Relaxed surfaces of Hf3B4Bi (P-6m2)

Miller indices refer to the conventional cell with roughly a = 3.2 Å, c = 11.7 Å. A slab's termination, or an adsorbate's site, needn't be the most stable one. Unless it was free, the lattice is the bulk crystal's, which may come from another functional.

A (0001) slab (8 B, 2 Bi and 6 Hf atoms), relaxed in r2SCAN:
16
Lattice="3.2183 0 0 0 5.5743 0 0 0 26.6746" pbc="T T F"
Bi 1.609 4.788 7.519
Hf 1.609 2.771 9.944
Hf 0 5.556 9.974
B 1.609 0.911 11.609
B 0 1.845 11.612
B 0 3.69 11.608
B 1.609 4.619 11.617
Hf 1.609 2.764 13.34
Hf 0 5.551 13.335
B 1.609 0.903 15.067
B 0 1.832 15.057
B 0 3.698 15.066
B 1.609 4.632 15.063
Hf 1.609 2.769 16.701
Hf 0 5.558 16.73
Bi 0 2.001 19.155

A (11-20) slab (28 B, 7 Bi and 21 Hf atoms), relaxed in r2SCAN:
56
Lattice="5.5743 0 0 0 11.6746 0 0 0 24.655" pbc="T T F"
Bi 4.348 5.837 6.637
Hf 2.868 3.108 7.435
Hf 2.868 8.566 7.435
Hf 2.815 0 7.574
B 0.951 1.714 7.619
B 4.7 1.682 7.619
B 0.951 9.96 7.619
B 4.7 9.993 7.619
Bi 1.69 5.837 8.301
Hf 5.572 3.377 9.018
Hf 5.572 8.298 9.018
Hf 0.029 0 9.133
B 1.874 1.72 9.169
B 3.736 1.714 9.176
B 1.874 9.954 9.169
B 3.736 9.961 9.176
Bi 4.589 5.837 10.449
B 0.94 1.769 10.743
B 4.651 1.762 10.742
Hf 2.795 3.401 10.704
Hf 2.795 8.273 10.704
B 0.94 9.905 10.743
B 4.651 9.913 10.742
Hf 2.798 0 10.762
Hf 0.009 0 12.328
B 1.854 1.77 12.328
B 3.727 1.765 12.328
Hf 5.562 3.422 12.328
Bi 1.813 5.837 12.328
Hf 5.562 8.253 12.328
B 1.854 9.904 12.328
B 3.727 9.91 12.328
Hf 2.798 0 13.893
B 0.94 1.769 13.912
B 4.651 1.762 13.913
B 0.94 9.905 13.912
B 4.651 9.913 13.913
Hf 2.795 3.401 13.951
Hf 2.795 8.273 13.951
Bi 4.589 5.837 14.206
Hf 0.029 0 15.522
B 1.874 1.72 15.486
B 3.736 1.714 15.479
B 1.874 9.954 15.486
B 3.736 9.961 15.479
Hf 5.572 3.377 15.637
Hf 5.572 8.298 15.637
Bi 1.69 5.837 16.354
B 0.951 1.714 17.036
B 4.7 1.682 17.036
B 0.951 9.96 17.036
B 4.7 9.993 17.036
Hf 2.815 0 17.081
Hf 2.868 3.108 17.22
Hf 2.868 8.566 17.22
Bi 4.348 5.837 18.018

A (0001) slab (4 B, 1 Bi and 3 Hf atoms), relaxed in r2SCAN with the first 4 atoms held:
8
Lattice="3.2183 0 0 -1.6092 2.7872 0 0 0 24.2248" pbc="T T F"
Hf 0 0 9.95
B 1.609 0.929 11.616
B 0 1.858 11.614
Hf 0 0 13.337
Bi 0 1.858 7.408
B 1.609 0.929 15.075
B 0 1.858 15.073
Hf 0 0 16.726

A (11-23) slab (28 B, 7 Bi and 21 Hf atoms), relaxed in r2SCAN with the first 19 atoms held:
56
Lattice="5.5743 0 0 2.7872 12.6334 0 0 0 26.5112" pbc="T T F"
Hf 5.574 0.671 11.576
Hf 5.574 9.559 11.769
Hf 2.787 5.814 11.961
B 3.716 11.15 12.426
B 7.432 11.152 12.427
Bi 1.858 2.935 12.512
B 4.645 7.351 12.597
B 6.503 7.353 12.598
Hf 2.787 0.056 13.063
Hf 2.787 8.944 13.256
Hf 5.574 5.199 13.448
B 4.645 10.537 13.914
B 6.503 10.535 13.913
Bi 4.645 2.32 13.999
B 1.858 6.736 14.084
B 3.716 6.738 14.085
Hf 2.787 12.074 14.55
Hf 5.574 8.329 14.743
Hf 2.787 4.584 14.935
Bi 4.687 5.324 7.315
Hf 5.564 8.093 7.555
B 7.494 9.234 8.251
B 3.71 9.262 8.268
Bi 1.899 4.291 8.874
Hf 5.581 10.854 8.869
Hf 2.829 7.157 8.99
B 3.697 12.409 9.578
B 7.451 12.376 9.578
B 4.657 8.632 9.689
B 6.516 8.615 9.675
Hf 2.793 1.148 9.972
Hf 2.792 10.222 10.293
Hf 5.588 6.466 10.43
Bi 4.677 3.625 10.583
B 4.649 11.769 10.991
B 6.505 11.772 10.995
B 1.858 7.961 11.124
B 3.728 7.957 11.121
B 3.73 9.934 15.372
B 7.44 9.921 15.37
B 4.649 6.121 15.523
B 6.503 6.118 15.52
Bi 1.851 1.589 16.041
Hf 5.603 11.414 16.042
Hf 2.797 7.68 16.235
Hf 5.578 4.116 16.542
B 4.667 9.268 16.812
B 6.527 9.271 16.812
B 1.875 5.523 16.939
B 3.698 5.493 16.938
Hf 2.818 10.761 17.475
Hf 5.587 7.074 17.643
Bi 4.644 0.869 17.679
B 3.733 8.701 18.264
B 7.47 8.722 18.259
Hf 5.588 9.952 18.878

A (11-23) slab (44 B, 11 Bi and 33 Hf atoms), relaxed in r2SCAN with the first 19 atoms held:
88
Lattice="5.5743 0 0 2.7872 12.6334 0 0 0 32.4594" pbc="T T F"
Hf 2.787 12.074 14.55
Hf 5.574 8.329 14.743
Hf 2.787 4.584 14.935
B 3.716 9.92 15.4
B 7.432 9.922 15.401
Bi 1.858 1.705 15.486
B 4.645 6.121 15.571
B 6.503 6.123 15.572
Hf 5.574 11.459 16.037
Hf 2.787 7.714 16.23
Hf 5.574 3.969 16.422
B 4.645 9.307 16.888
B 6.503 9.305 16.887
Bi 4.645 1.09 16.973
B 1.858 5.506 17.058
B 3.716 5.508 17.059
Hf 2.787 10.845 17.524
Hf 5.574 7.099 17.717
Hf 2.787 3.354 17.909
Bi 3.851 5.879 6.234
Bi 6.561 4.961 7.612
Hf 5.566 7.94 7.588
B 3.713 9.172 8.34
B 7.473 9.153 8.307
Hf 5.592 10.728 8.89
Hf 2.805 7.065 8.967
Bi 3.928 4.016 9.49
B 3.726 12.278 9.592
B 7.472 12.267 9.595
B 4.667 8.506 9.73
B 6.525 8.524 9.727
Hf 2.798 1.023 9.969
Hf 2.804 10.125 10.35
Hf 5.592 6.352 10.511
B 4.663 11.676 11.02
B 6.52 11.673 11.018
B 1.878 7.87 11.153
B 3.744 7.883 11.163
Bi 1.199 3.36 11.308
Hf 5.6 0.567 11.558
Hf 5.589 9.485 11.849
Hf 2.816 5.74 12.009
B 3.729 11.106 12.48
B 7.432 11.105 12.483
B 4.661 7.282 12.628
B 6.53 7.286 12.626
Hf 5.577 12.616 13.069
Hf 2.797 8.895 13.3
Bi 4.279 2.546 13.364
Hf 5.597 5.181 13.499
B 4.638 10.516 13.949
B 6.511 10.516 13.947
B 1.867 6.705 14.1
B 3.731 6.708 14.104
B 3.733 8.726 18.356
B 7.443 8.725 18.356
B 4.636 4.915 18.507
B 6.512 4.913 18.509
Hf 5.602 10.261 18.961
Hf 2.796 6.533 19.157
Bi 1.366 0.181 19.255
Hf 5.58 2.819 19.382
B 6.528 8.143 19.829
B 4.662 8.154 19.829
B 1.859 4.323 19.973
B 3.728 4.32 19.974
Hf 2.809 9.7 20.448
Hf 5.586 5.942 20.608
Hf 2.815 2.219 20.885
B 1.872 7.549 21.289
B 3.74 7.543 21.285
B 0.947 3.745 21.433
B 4.665 3.744 21.432
Bi 6.625 11.993 21.351
Hf 5.585 9.066 21.969
Hf 2.805 5.298 22.119
Hf 5.578 1.755 22.474
B 4.662 6.907 22.726
B 6.519 6.892 22.712
B 1.898 3.141 22.851
B 3.729 3.155 22.863
Bi 3.72 11.317 23.207
Hf 2.78 8.372 23.4
Hf 5.594 4.688 23.551
B 1.896 6.285 24.145
B 3.697 6.303 24.152
Hf 5.621 7.47 24.836
Bi 6.502 10.294 24.885

A (11-22) slab (28 B, 7 Bi and 21 Hf atoms), relaxed in r2SCAN with the first 22 atoms held:
56
Lattice="5.5743 0 0 0 12.1101 0 0 0 26.1083" pbc="T T F"
B 1.858 8.738 11.045
B 3.716 8.74 11.045
Bi 4.645 4.344 11.503
Hf 0 10.4 11.503
B 1.858 12.061 11.961
B 3.716 12.059 11.96
Hf 2.787 6.706 12.154
Hf 0 1.555 12.403
B 0.929 8.312 12.597
B 4.645 8.31 12.596
Bi 1.858 3.917 13.054
Hf 2.787 9.972 13.054
B 0.929 11.631 13.512
B 4.645 11.634 13.512
Hf 0 6.279 13.705
Hf 2.787 1.127 13.954
B 1.858 7.882 14.147
B 3.716 7.885 14.148
Bi 4.645 3.489 14.605
Hf 0 9.544 14.605
B 1.858 11.206 15.064
B 3.716 11.204 15.063
Hf 5.566 8.345 7.529
Bi 4.837 5.488 7.697
B 1.904 9.595 8.046
B 3.704 9.618 8.05
Hf 5.573 11.303 8.46
B 1.861 0.803 8.966
B 3.696 0.833 8.965
Hf 2.834 7.626 9.052
Hf 5.572 2.262 9.204
Bi 1.954 4.822 9.381
B 0.936 9.186 9.543
B 4.652 9.203 9.551
Hf 2.788 10.865 9.941
B 0.924 0.383 10.452
B 4.643 0.382 10.454
Hf 0.001 7.15 10.575
Hf 2.768 1.978 10.815
Hf 2.768 5.856 15.294
Hf 0.001 0.684 15.533
B 0.924 7.451 15.657
B 4.643 7.452 15.654
Hf 2.788 9.079 16.168
B 4.652 10.74 16.557
B 0.936 10.758 16.566
Bi 1.954 3.012 16.727
Hf 5.572 5.572 16.904
Hf 2.834 0.208 17.056
B 1.861 7.03 17.142
B 3.696 7.001 17.143
Hf 5.573 8.641 17.648
B 1.904 10.348 18.063
B 3.704 10.326 18.059
Bi 4.837 2.346 18.412
Hf 5.566 11.599 18.579

A (11-21) slab (28 B, 7 Bi and 21 Hf atoms), relaxed in r2SCAN with the first 22 atoms held:
56
Lattice="5.5743 0 0 2.7872 11.785 0 0 0 25.8242" pbc="T T F"
B 3.716 9.421 10.916
B 7.432 9.418 10.915
Hf 5.574 11.126 11.151
B 0.929 1.046 11.386
B 4.645 1.048 11.386
Hf 2.787 2.697 11.613
Bi 4.645 5.123 11.948
Hf 2.787 7.55 12.282
B 4.645 9.199 12.509
B 6.503 9.201 12.51
Hf 2.787 10.906 12.745
B 1.858 0.829 12.98
B 3.716 0.826 12.98
Hf 5.574 2.477 13.207
Bi 1.858 4.904 13.542
Hf 5.574 7.331 13.876
B 3.716 8.981 14.104
B 7.432 8.979 14.104
Hf 5.574 10.686 14.339
B 0.929 0.607 14.574
B 4.645 0.609 14.574
Hf 2.787 2.257 14.801
Hf 5.568 8.487 7.513
B 7.477 9.844 7.828
B 3.719 9.866 7.835
Bi 4.618 5.676 7.857
Hf 5.591 11.568 8.011
B 4.684 1.449 8.298
B 0.938 1.497 8.305
Hf 2.861 2.9 8.35
Hf 2.832 8.055 9.098
B 6.513 9.648 9.37
B 4.655 9.668 9.374
Hf 2.801 11.355 9.543
Bi 1.736 5.38 9.737
B 3.726 1.245 9.84
B 1.867 1.263 9.836
Hf 5.553 2.914 9.954
Hf 5.563 7.767 10.664
Bi 4.649 4.692 15.524
Hf 2.767 7.119 15.513
B 4.646 8.758 15.661
B 6.502 8.758 15.662
Hf 2.799 10.448 15.944
B 1.872 0.371 16.126
B 3.731 0.377 16.12
Hf 5.595 1.98 16.494
Hf 5.585 7.1 17.189
B 3.703 8.52 17.191
B 7.456 8.545 17.19
Bi 1.892 4.399 17.46
Hf 5.587 10.233 17.481
B 0.945 0.146 17.667
B 4.69 0.121 17.655
Hf 2.857 1.527 18.024
Bi 4.651 3.945 18.98

A (11-29) slab (44 B, 11 Bi and 33 Hf atoms), relaxed in r2SCAN with the first 53 atoms held:
88
Lattice="5.5743 0 0 2.7872 18.6022 0 0 0 30.3736" pbc="T T F"
B 0.929 2.488 11.827
B 4.645 2.487 11.825
Hf 5.574 4.821 12.157
B 4.645 7.156 12.489
B 6.503 7.155 12.487
Hf 5.574 17.539 12.55
Bi 7.432 13.496 12.662
B 1.858 1.234 12.835
B 3.716 1.235 12.837
Hf 5.574 9.453 12.775
Hf 2.787 3.569 13.167
B 1.858 5.903 13.499
B 3.716 5.902 13.497
Hf 2.787 16.286 13.559
Bi 4.645 12.243 13.672
Hf 2.787 8.2 13.784
B 3.716 18.585 13.847
B 7.432 18.583 13.845
Hf 5.574 2.316 14.177
B 0.929 4.649 14.507
B 4.645 4.65 14.509
Hf 5.574 15.034 14.569
Bi 1.858 10.99 14.682
Hf 5.574 6.947 14.794
B 4.645 17.331 14.855
B 6.503 17.332 14.857
Hf 2.787 1.063 15.187
B 1.858 3.398 15.519
B 3.716 3.396 15.517
Hf 2.787 13.781 15.579
Bi 4.645 9.738 15.692
Hf 2.787 5.694 15.804
B 3.716 16.079 15.866
B 7.432 16.078 15.865
Hf 2.787 18.412 16.197
B 0.929 2.143 16.527
B 4.645 2.145 16.529
Hf 5.574 12.528 16.589
Bi 1.858 8.485 16.702
Hf 5.574 4.442 16.814
B 4.645 14.825 16.875
B 6.503 14.826 16.876
Hf 5.574 17.16 17.207
B 1.858 0.892 17.539
B 3.716 0.89 17.537
Hf 2.787 11.275 17.599
Bi 4.645 7.232 17.712
Hf 2.787 3.189 17.824
B 3.716 13.574 17.886
B 7.432 13.572 17.884
Hf 2.787 15.907 18.217
B 3.716 18.24 18.547
B 7.432 18.241 18.549
Bi 0.853 3.107 6.387
Bi 3.71 1.417 7.351
Hf 5.596 5.566 7.758
Hf 2.768 4.064 8.583
Bi 3.731 18.482 8.603
B 3.677 6.246 8.931
B 1.879 6.256 8.928
Hf 5.584 2.766 9.53
Bi 6.594 17.043 9.747
B 0.926 5.036 9.894
B 4.645 5.02 9.874
Hf 5.576 7.406 10.243
Hf 2.792 1.455 10.539
B 1.859 3.743 10.825
B 3.724 3.75 10.834
Hf 2.792 6.151 11.177
Bi 4.425 15.111 11.313
Hf 5.571 0.194 11.549
B 1.87 8.406 11.618
B 3.708 8.42 11.624
Hf 5.586 1.932 18.827
B 4.654 12.337 18.769
B 6.497 12.315 18.762
Hf 5.576 14.595 19.207
B 4.645 17.008 19.527
B 6.506 17.008 19.528
Hf 2.786 0.707 19.817
Hf 2.79 13.375 20.144
B 3.717 15.746 20.47
B 7.436 15.747 20.471
Hf 2.789 18.002 20.837
B 4.671 14.587 21.467
B 6.488 14.585 21.461
Hf 5.576 16.765 21.792
Hf 2.794 15.377 22.614

A (11-23) slab (56 B, 14 Bi and 42 Hf atoms), relaxed in r2SCAN with the first 42 atoms held:
112
Lattice="5.5743 0 0 0 25.2667 0 0 0 25.4094" pbc="T T F"
B 1.858 0.363 11.133
B 3.716 0.361 11.132
B 0.929 12.994 11.132
B 4.645 12.996 11.133
Bi 4.645 4.779 11.218
Bi 1.858 17.413 11.218
B 1.858 9.196 11.302
B 3.716 9.198 11.303
B 0.929 21.831 11.303
B 4.645 21.829 11.302
Hf 0 1.901 11.769
Hf 2.787 14.534 11.769
Hf 0 10.789 11.961
Hf 2.787 23.422 11.961
Hf 2.787 7.043 12.154
Hf 0 19.677 12.154
B 1.858 12.382 12.62
B 3.716 12.379 12.619
B 0.929 25.013 12.619
B 4.645 25.015 12.62
Bi 1.858 4.165 12.705
Bi 4.645 16.798 12.705
B 0.929 8.583 12.79
B 4.645 8.581 12.79
B 1.858 21.214 12.79
B 3.716 21.216 12.79
Hf 2.787 1.286 13.256
Hf 0 13.919 13.256
Hf 2.787 10.174 13.448
Hf 0 22.807 13.448
Hf 0 6.428 13.641
Hf 2.787 19.062 13.641
B 0.929 11.765 14.106
B 4.645 11.767 14.107
B 1.858 24.4 14.107
B 3.716 24.398 14.106
Bi 4.645 3.55 14.192
Bi 1.858 16.183 14.192
B 1.858 7.966 14.277
B 3.716 7.968 14.277
B 0.929 20.601 14.277
B 4.645 20.599 14.277
Bi 1.912 18.981 7.527
Bi 4.826 6.35 7.569
Hf 5.573 0.038 7.687
Hf 5.568 9.193 7.764
Hf 2.774 21.764 7.787
B 1.849 1.501 8.247
B 3.712 1.513 8.246
B 1.902 10.388 8.432
B 3.708 10.408 8.438
B 0.819 14.301 8.386
B 4.738 14.265 8.394
B 0.916 23.097 8.413
B 4.684 23.088 8.412
Hf 5.573 2.986 8.704
Hf 2.792 15.583 8.681
Hf 0.008 12.04 8.996
Hf 2.793 24.655 9.036
Bi 1.944 5.494 9.153
Hf 2.834 8.318 9.194
Bi 4.628 18.177 9.151
Hf 0.042 20.987 9.18
B 0.917 0.955 9.703
B 4.648 0.954 9.704
B 1.85 13.608 9.665
B 3.718 13.601 9.667
B 0.942 9.802 9.868
B 4.65 9.822 9.879
B 1.864 22.478 9.872
B 3.72 22.455 9.858
Hf 2.768 2.499 10.204
Hf 5.566 15.169 10.378
Hf 2.791 11.414 10.478
Hf 0.002 24.038 10.523
Hf 0 7.654 10.646
Hf 2.781 20.303 10.615
Hf 0 0.675 14.763
Hf 2.781 13.293 14.794
Hf 0.002 9.558 14.887
Hf 2.791 22.182 14.932
Hf 5.566 18.427 15.031
Hf 2.768 5.83 15.205
B 1.864 11.118 15.537
B 0.942 23.794 15.541
B 4.65 23.774 15.53
B 3.72 11.141 15.551
B 0.917 7.375 15.706
B 4.648 7.375 15.705
B 1.85 19.988 15.745
B 3.718 19.994 15.742
Hf 2.834 0.011 16.215
Hf 0.042 12.608 16.23
Bi 1.944 2.835 16.257
Bi 4.628 15.419 16.259
Hf 2.793 8.941 16.374
Hf 0.008 21.556 16.413
Hf 5.573 5.343 16.706
Hf 2.792 18.013 16.728
B 0.916 10.499 16.996
B 4.684 10.508 16.998
B 0.819 19.295 17.024
B 4.738 19.331 17.015
B 1.902 23.208 16.977
B 3.708 23.188 16.971
B 1.849 6.828 17.162
B 3.712 6.816 17.163
Hf 2.774 11.832 17.622
Hf 5.568 24.403 17.645
Hf 5.573 8.291 17.723
Bi 4.826 1.979 17.841
Bi 1.912 14.615 17.883

A (11-23) slab (28 B, 7 Bi and 21 Hf atoms), relaxed in r2SCAN with the first 22 atoms held:
56
Lattice="5.5743 0 0 2.7872 12.6334 0 0 0 25.2167" pbc="T T F"
Hf 5.574 7.658 10.667
B 1.858 0.363 11.133
B 3.716 0.361 11.132
Bi 4.645 4.779 11.218
B 3.716 9.198 11.303
B 7.432 9.196 11.302
Hf 5.574 1.901 11.769
Hf 5.574 10.789 11.961
Hf 2.787 7.043 12.154
B 3.716 12.379 12.619
B 7.432 12.382 12.62
Bi 1.858 4.165 12.705
B 4.645 8.581 12.79
B 6.503 8.583 12.79
Hf 2.787 1.286 13.256
Hf 2.787 10.174 13.448
Hf 5.574 6.428 13.641
B 4.645 11.767 14.107
B 6.503 11.765 14.106
Bi 4.645 3.55 14.192
B 1.858 7.966 14.277
B 3.716 7.968 14.277
Bi 4.776 6.337 7.564
Hf 5.575 0.03 7.691
Hf 5.563 9.126 7.795
B 1.852 1.494 8.247
B 3.714 1.507 8.247
B 7.473 10.443 8.417
B 3.702 10.451 8.417
Hf 5.574 2.978 8.703
Hf 5.58 12.016 9.039
Bi 1.922 5.51 9.181
Hf 2.83 8.336 9.183
B 0.918 0.95 9.705
B 4.649 0.95 9.705
B 4.653 9.834 9.878
B 6.507 9.811 9.864
Hf 2.772 2.495 10.208
Hf 2.79 11.401 10.524
Hf 5.567 0.683 14.759
Hf 5.577 9.55 14.932
Hf 2.776 5.793 15.035
B 7.438 11.142 15.531
B 3.728 11.165 15.541
B 6.503 7.368 15.746
B 4.639 7.36 15.75
Hf 2.838 0.009 16.203
Bi 1.855 2.802 16.283
Hf 2.795 8.927 16.414
Hf 5.58 5.377 16.723
B 1.951 6.703 17.012
B 3.601 6.664 17.021
B 4.69 10.581 16.977
B 6.495 10.559 16.973
Hf 2.776 11.781 17.643
Bi 4.756 1.989 17.868

A (10-12) slab (20 B, 5 Bi and 15 Hf atoms), relaxed in r2SCAN with the first 13 atoms held:
40
Lattice="3.2183 0 0 0 12.9372 0 0 0 27.1718" pbc="T T F"
Bi 0 3.666 11.909
B 0 8.181 12.006
Hf 1.609 6.278 12.126
Hf 0 0.655 12.53
B 1.609 11.691 12.652
B 0 11.288 13.489
Hf 1.609 9.334 13.586
B 0 7.379 13.682
Bi 1.609 2.466 14.424
B 1.609 6.98 14.521
Hf 0 5.077 14.642
Hf 1.609 12.391 15.045
B 0 10.49 15.167
Hf 0 2.766 7.592
B 1.609 1.074 7.816
Bi 1.609 5.256 8.242
B 0 0.597 8.473
Hf 1.609 11.613 8.667
B 0 9.792 8.852
B 1.609 9.33 9.5
Hf 0 7.472 9.65
Hf 1.609 1.828 10.069
B 0 12.828 10.173
B 1.609 12.438 10.993
B 1.609 8.555 11.197
Hf 0 10.505 11.158
Hf 0 8.135 16.032
B 1.609 10.103 16.002
B 1.609 6.193 16.187
B 0 5.778 17.018
Hf 1.609 3.872 17.083
Bi 0 1.147 17.212
Hf 0 11.123 17.624
B 1.609 9.277 17.733
B 0 8.801 18.37
Hf 1.609 6.965 18.516
B 0 5.004 18.716
B 1.609 4.496 19.373
Hf 0 2.81 19.67
Bi 1.609 12.867 20.124

A (21-34) slab (44 B, 11 Bi and 33 Hf atoms), relaxed in r2SCAN with the first 34 atoms held:
88
Lattice="8.5149 0 0 3.6493 12.4118 0 0 0 26.313" pbc="T T F"
Bi 6.69 3.941 10.962
B 9.731 8.168 11.368
Hf 4.866 6.364 11.464
B 4.257 11.768 11.547
Hf 7.907 9.908 11.623
B 3.041 8.051 11.699
Hf 7.299 1.04 11.782
B 6.082 11.647 11.877
Bi 3.649 3.583 11.953
B 6.69 7.81 12.359
Hf 1.825 6.007 12.454
B 9.731 11.41 12.538
Hf 4.866 9.551 12.614
B 8.515 7.693 12.69
Hf 4.257 0.683 12.773
Bi 9.123 3.226 12.944
B 11.556 11.289 12.868
B 3.649 7.452 13.35
Hf 7.299 5.649 13.445
B 6.69 11.053 13.529
Hf 10.34 9.193 13.604
B 5.474 7.335 13.681
Hf 1.216 0.325 13.764
Bi 6.082 2.868 13.935
B 8.515 10.931 13.859
B 9.123 7.095 14.34
Hf 4.257 5.291 14.436
B 3.649 10.695 14.52
Hf 7.299 8.835 14.595
B 2.433 6.978 14.671
B 5.474 10.574 14.849
Hf 10.34 12.379 14.754
Bi 3.041 2.51 14.926
B 6.082 6.737 15.331
Bi 7.443 5.324 7.285
Hf 8.541 8.075 7.578
B 6.857 9.472 7.918
Bi 4.433 4.788 8.458
Hf 5.509 7.626 8.518
B 10.363 9.227 8.538
Hf 8.508 10.982 8.709
B 1.285 0.5 8.807
Hf 7.997 1.913 8.775
B 3.586 9.074 8.846
B 3.006 0.344 9.038
Bi 9.776 4.41 9.345
Hf 2.474 7.112 9.509
B 7.339 8.908 9.491
Hf 5.478 10.625 9.598
B 6.694 0.131 9.652
Hf 4.853 1.67 9.759
B 9.143 8.755 9.795
B 3.648 12.347 9.926
Hf 7.906 6.715 10.446
B 4.26 8.525 10.424
Hf 10.96 10.279 10.633
B 7.288 12.104 10.589
B 6.088 8.394 10.73
Hf 1.813 1.406 10.837
B 9.126 12.012 10.899
Hf 9.698 4.929 15.435
B 9.12 10.34 15.476
B 7.903 6.608 15.62
Hf 4.259 8.483 15.552
B 10.954 10.236 15.808
Hf 7.289 12.03 15.785
B 3.022 6.397 16.239
Bi 8.477 2.046 16.501
Hf 9.71 8.077 16.532
B 6.088 9.925 16.453
Hf 6.685 4.675 16.613
B 4.812 6.291 16.575
Hf 4.322 11.602 16.729
B 7.91 9.849 16.767
B 8.579 6.042 17.179
Hf 3.63 4.349 17.483
B 1.826 5.9 17.491
B 3.048 9.657 17.503
Bi 5.46 1.677 17.607
Hf 6.71 7.692 17.566
Hf 9.695 11.224 17.649
B 4.87 9.457 17.744
B 5.273 5.787 18.168
Hf 3.586 7.382 18.428
B 8.599 9.262 18.39
B 10.297 9.139 18.527
Bi 2.407 1.082 18.617
Hf 6.691 10.638 18.642

A (11-21) slab (56 B, 14 Bi and 42 Hf atoms), relaxed in r2SCAN with the first 46 atoms held:
112
Lattice="5.5743 0 0 0 23.57 0 0 0 26.1587" pbc="T T F"
Hf 0 7.77 11.023
Hf 2.787 19.555 11.023
B 1.858 9.418 11.25
B 4.645 21.203 11.25
B 3.716 9.421 11.25
B 0.929 21.206 11.25
Hf 0 11.126 11.485
Hf 2.787 22.911 11.485
B 0.929 1.046 11.72
B 4.645 1.048 11.721
B 1.858 12.833 11.721
B 3.716 12.831 11.72
Hf 2.787 2.697 11.948
Hf 0 14.482 11.948
Bi 4.645 5.123 12.282
Bi 1.858 16.909 12.282
Hf 2.787 7.55 12.617
Hf 0 19.335 12.617
B 0.929 9.201 12.844
B 4.645 9.199 12.844
B 1.858 20.984 12.844
B 3.716 20.986 12.844
Hf 2.787 10.906 13.079
Hf 0 22.691 13.079
B 1.858 0.829 13.315
B 3.716 0.826 13.314
B 0.929 12.611 13.314
B 4.645 12.614 13.315
Hf 0 2.477 13.542
Hf 2.787 14.262 13.542
Bi 1.858 4.904 13.876
Bi 4.645 16.689 13.876
Hf 0 7.331 14.211
Hf 2.787 19.116 14.211
B 1.858 8.979 14.438
B 3.716 8.981 14.438
B 0.929 20.766 14.438
B 4.645 20.764 14.438
Hf 0 10.686 14.673
Hf 2.787 22.471 14.673
B 0.929 0.607 14.908
B 4.645 0.609 14.909
B 1.858 12.394 14.909
B 3.716 12.392 14.908
Hf 2.787 2.257 15.136
Hf 0 14.042 15.136
Bi 1.858 6.071 6.845
Hf 0.078 8.49 7.804
Hf 2.775 20.276 7.85
B 1.91 9.897 8.169
B 3.739 9.874 8.16
Bi 1.833 17.465 8.196
B 4.685 21.632 8.166
B 0.927 21.651 8.17
Hf 0.024 11.566 8.343
Hf 2.795 23.363 8.347
Bi 4.671 5.621 8.363
B 0.909 1.5 8.629
B 4.66 1.469 8.632
Hf 2.79 2.923 8.633
B 1.906 13.243 8.635
B 3.731 13.287 8.643
Hf 0.08 14.688 8.685
Hf 2.813 8.04 9.334
Hf 0.043 19.842 9.435
B 0.948 9.645 9.705
B 4.663 9.655 9.698
B 1.867 21.45 9.713
B 3.722 21.434 9.706
Hf 2.809 11.354 9.885
Hf 0.004 23.149 9.874
Bi 4.525 17.168 10.072
B 1.857 1.267 10.165
B 3.712 1.266 10.162
B 0.942 13.03 10.175
B 4.656 13.047 10.169
Hf 5.552 2.903 10.307
Bi 1.854 5.332 10.298
Hf 2.768 14.704 10.293
Hf 2.768 7.108 15.866
Bi 1.854 16.48 15.861
Hf 5.552 18.909 15.852
B 0.942 8.782 15.984
B 4.656 8.765 15.99
B 1.857 20.545 15.994
B 3.712 20.546 15.997
Bi 4.525 4.645 16.087
Hf 2.809 10.458 16.274
Hf 0.004 22.234 16.285
B 1.867 0.362 16.446
B 3.722 0.378 16.452
B 0.948 12.167 16.453
B 4.663 12.157 16.461
Hf 0.043 1.97 16.724
Hf 2.813 13.772 16.824
Hf 0.08 7.125 17.474
B 3.731 8.525 17.516
B 1.906 8.569 17.523
Hf 2.79 18.89 17.525
B 0.909 20.312 17.53
B 4.66 20.343 17.527
Hf 0.024 10.246 17.815
Bi 4.671 16.191 17.795
Hf 2.795 22.02 17.811
B 0.927 0.161 17.989
B 4.685 0.18 17.993
Bi 1.833 4.348 17.963
B 1.91 11.915 17.989
B 3.739 11.938 17.998
Hf 2.775 1.536 18.309
Hf 0.078 13.322 18.355
Bi 1.858 15.741 19.314
